Relaxed crystal structures

VNiC (P42/mmc), relaxed in r2SCAN:
{"group": "P4_2/mmc", "cell": {"a": 3.513, "c": 4.984}, "sites": [["V", "2e", 0, 0, 0.25], ["Ni", "2b", 0.5, 0.5, 0], ["C", "2c", 0, 0.5, 0]]}

VNiC (P4/nmm), relaxed in r2SCAN:
{"group": "P4/nmm", "origin": 2, "cell": {"a": 2.897, "c": 6.983}, "sites": [["Ni", "2c", 0.25, 0.25, 0.0958], ["C", "2c", 0.25, 0.25, 0.3582], ["V", "2c", 0.25, 0.25, 0.6449]]}

VNiC (Cmcm), relaxed in r2SCAN:
{"group": "Cmcm", "cell": {"a": 3.453, "b": 12.084, "c": 2.609}, "sites": [["V", "4c", 0, 0.4076, 0.25], ["Ni", "4c", 0, 0.2, 0.25], ["C", "4c", 0, 0.0347, 0.25]]}

VNiC (Pmma), relaxed in r2SCAN:
{"group": "Pmma", "cell": {"a": 4.123, "b": 43.258, "c": 4.162}, "sites": [["Ni", "2e", 0.25, 0, 0.3294], ["Ni", "4k", 0.25, 0.0286, 0.8292], ["Ni", "4k", 0.25, 0.0565, 0.3287], ["Ni", "4k", 0.25, 0.0851, 0.8271], ["Ni", "4k", 0.25, 0.1138, 0.323], ["Ni", "4k", 0.25, 0.1415, 0.8194], ["Ni", "4k", 0.25, 0.1707, 0.3099], ["C", "4k", 0.25, 0.2126, 0.2486], ["V", "4k", 0.25, 0.2146, 0.756], ["C", "4k", 0.25, 0.2602, 0.7502], ["V", "4k", 0.25, 0.261, 0.2515], ["C", "4k", 0.25, 0.3084, 0.25], ["V", "4k", 0.25, 0.3085, 0.7503], ["C", "4k", 0.25, 0.3562, 0.7501], ["V", "4k", 0.25, 0.3565, 0.25], ["C", "4k", 0.25, 0.4042, 0.25], ["V", "4k", 0.25, 0.4042, 0.75], ["C", "4k", 0.25, 0.4521, 0.75], ["V", "4k", 0.25, 0.452, 0.25], ["C", "2f", 0.25, 0.5, 0.25], ["V", "2f", 0.25, 0.5, 0.75]]}

VNiC (P-3), relaxed in r2SCAN:
{"group": "P-3", "cell": {"a": 5.067, "c": 31.979}, "sites": [["C", "2d", "1/3", "2/3", 0], ["V", "6g", 0.3649, 0.0007, 0.0389], ["C", "6g", 0.672, 0.001, 0.074], ["V", "2c", 0, 0, 0.109], ["V", "2d", "1/3", "2/3", 0.1124], ["V", "2d", "1/3", "2/3", 0.8846], ["C", "6g", 0.3368, 0.0037, 0.1505], ["V", "6g", 0.6675, -0.0287, 0.1853], ["C", "2c", 0, 0, 0.2242], ["C", "2d", "1/3", "2/3", 0.2243], ["V", "6g", 0.2979, -0.0355, 0.2637], ["C", "6g", 0.3397, 0.3341, 0.2977], ["Ni", "2d", "1/3", "2/3", 0.6745], ["Ni", "6g", 0.1496, 0.3286, 0.3469], ["Ni", "2c", 0, 0, 0.4089], ["Ni", "6g", 0.5087, 0.0045, 0.4073], ["Ni", "2d", "1/3", "2/3", 0.4685], ["Ni", "6g", 0.8299, 0.6648, 0.4694]]}

VNiC (P-1), relaxed in r2SCAN:
{"group": "P-1", "cell": {"a": 5.881, "b": 5.844, "c": 20.395, "alpha": 90.08, "beta": 90.11, "gamma": 89.55}, "sites": [["Ni", "2i", 0.1641, 0.8995, 0.0318], ["Ni", "2i", 0.6532, 0.4133, 0.0309], ["Ni", "2i", 0.5889, 0.8389, 0.0315], ["Ni", "2i", 0.0953, 0.3493, 0.031], ["Ni", "2i", 0.4263, 0.1601, 0.0949], ["Ni", "2i", 0.8975, 0.6554, 0.0903], ["Ni", "2i", 0.3514, 0.5961, 0.0938], ["Ni", "2i", 0.8257, 0.0931, 0.0919], ["C", "2i", 0.1259, 0.1247, 0.096], ["Ni", "2i", 0.1429, 0.887, 0.1576], ["Ni", "2i", 0.655, 0.411, 0.1568], ["Ni", "2i", 0.6031, 0.8421, 0.1562], ["Ni", "2i", 0.095, 0.3637, 0.157], ["C", "2i", 0.1248, 0.8716, 0.248], ["C", "2i", 0.6206, 0.3752, 0.2465], ["C", "2i", 0.6216, 0.8731, 0.2463], ["C", "2i", 0.1257, 0.3761, 0.2472], ["V", "2i", 0.3749, 0.1266, 0.2531], ["V", "2i", 0.8759, 0.6265, 0.2522], ["V", "2i", 0.3711, 0.62, 0.241], ["V", "2i", 0.8683, 0.1218, 0.248], ["V", "2i", 0.1134, 0.8851, 0.3486], ["V", "2i", 0.6342, 0.3659, 0.3494], ["V", "2i", 0.6343, 0.8848, 0.3491], ["V", "2i", 0.1119, 0.3632, 0.3493], ["C", "2i", 0.3737, 0.1247, 0.3477], ["C", "2i", 0.8738, 0.6247, 0.3476], ["C", "2i", 0.8728, 0.1246, 0.347], ["C", "2i", 0.1262, 0.8733, 0.4493], ["C", "2i", 0.6222, 0.3772, 0.449], ["C", "2i", 0.6224, 0.8727, 0.4485], ["C", "2i", 0.1265, 0.3772, 0.4487], ["V", "2i", 0.3716, 0.1237, 0.4473], ["V", "2i", 0.8774, 0.6265, 0.4478], ["V", "2i", 0.3723, 0.6277, 0.4556], ["V", "2i", 0.8764, 0.1222, 0.4506]]}

VNiC (P-1), relaxed in r2SCAN:
{"group": "P-1", "cell": {"a": 6.535, "b": 4.166, "c": 27.603, "alpha": 86.83, "beta": 82.81, "gamma": 90.24}, "sites": [["C", "2i", 0.0756, 0.1171, 0.3051], ["C", "2i", 0.4027, 0.6427, 0.2759], ["C", "2i", 0.7077, 0.158, 0.2516], ["C", "2i", 0.0266, 0.6638, 0.2293], ["C", "2i", 0.3387, 0.1724, 0.2044], ["C", "2i", 0.6529, 0.6847, 0.1795], ["C", "2i", 0.9664, 0.1926, 0.1561], ["C", "2i", 0.2781, 0.7007, 0.132], ["C", "2i", 0.5917, 0.2105, 0.1077], ["C", "2i", 0.905, 0.7188, 0.084], ["C", "2i", 0.2182, 0.2277, 0.0601], ["C", "2i", 0.5303, 0.7368, 0.0361], ["C", "2i", 0.8431, 0.2455, 0.0119], ["V", "2i", 0.1072, 0.6205, 0.2956], ["V", "2i", 0.4044, 0.1454, 0.2721], ["V", "2i", 0.7082, 0.6669, 0.2469], ["V", "2i", 0.0192, 0.1588, 0.2295], ["V", "2i", 0.3382, 0.6746, 0.2024], ["V", "2i", 0.6571, 0.187, 0.1777], ["V", "2i", 0.967, 0.6927, 0.1559], ["V", "2i", 0.276, 0.2009, 0.1325], ["V", "2i", 0.5933, 0.7101, 0.1077], ["V", "2i", 0.9051, 0.2194, 0.0826], ["V", "2i", 0.2167, 0.728, 0.0594], ["V", "2i", 0.5306, 0.2367, 0.036], ["V", "2i", 0.844, 0.7457, 0.0119], ["Ni", "2i", 0.7886, 0.256, 0.3122], ["Ni", "2i", 0.4833, 0.6306, 0.3379], ["Ni", "2i", 0.8282, 0.778, 0.3566], ["Ni", "2i", 0.179, 0.9916, 0.3636], ["Ni", "2i", 0.523, 0.1197, 0.3818], ["Ni", "2i", 0.8755, 0.2773, 0.3964], ["Ni", "2i", 0.2266, 0.4623, 0.4079], ["Ni", "2i", 0.5744, 0.6046, 0.4233], ["Ni", "2i", 0.9277, 0.7662, 0.4375], ["Ni", "2i", 0.2737, 0.9413, 0.45], ["Ni", "2i", 0.6241, 0.0908, 0.4654], ["Ni", "2i", 0.975, 0.2556, 0.4793], ["Ni", "2i", 0.3242, 0.4243, 0.4926]]}

VNiC (Pma2), relaxed in r2SCAN:
{"group": "Pma2", "cell": {"a": 4.108, "b": 4.14, "c": 27.463}, "sites": [["V", "2c", 0.25, 0.2438, 0], ["V", "2c", 0.25, 0.2482, 0.435], ["V", "2c", 0.25, 0.2475, 0.5827], ["V", "2c", 0.25, 0.2471, 0.7207], ["V", "2c", 0.25, 0.7443, 0.3621], ["V", "2c", 0.25, 0.746, 0.9278], ["V", "2c", 0.25, 0.7487, 0.5095], ["V", "2c", 0.25, 0.7465, 0.7925], ["Ni", "2c", 0.25, 0.1825, 0.2032], ["Ni", "2c", 0.25, 0.1847, 0.1125], ["Ni", "2c", 0.25, 0.1931, 0.2931], ["Ni", "2c", 0.25, 0.2212, 0.86], ["Ni", "2c", 0.25, 0.6825, 0.1565], ["Ni", "2c", 0.25, 0.685, 0.247], ["Ni", "2c", 0.25, 0.6913, 0.0673], ["Ni", "2c", 0.25, 0.7224, 0.652], ["C", "2c", 0.25, 0.25, 0.5108], ["C", "2c", 0.25, 0.252, 0.7926], ["C", "2c", 0.25, 0.2518, 0.9274], ["C", "2c", 0.25, 0.2513, 0.3593], ["C", "2c", 0.25, 0.7498, 0.434], ["C", "2c", 0.25, 0.7518, 0.5852], ["C", "2c", 0.25, 0.7522, 0.7199], ["C", "2c", 0.25, 0.7515, 0]]}
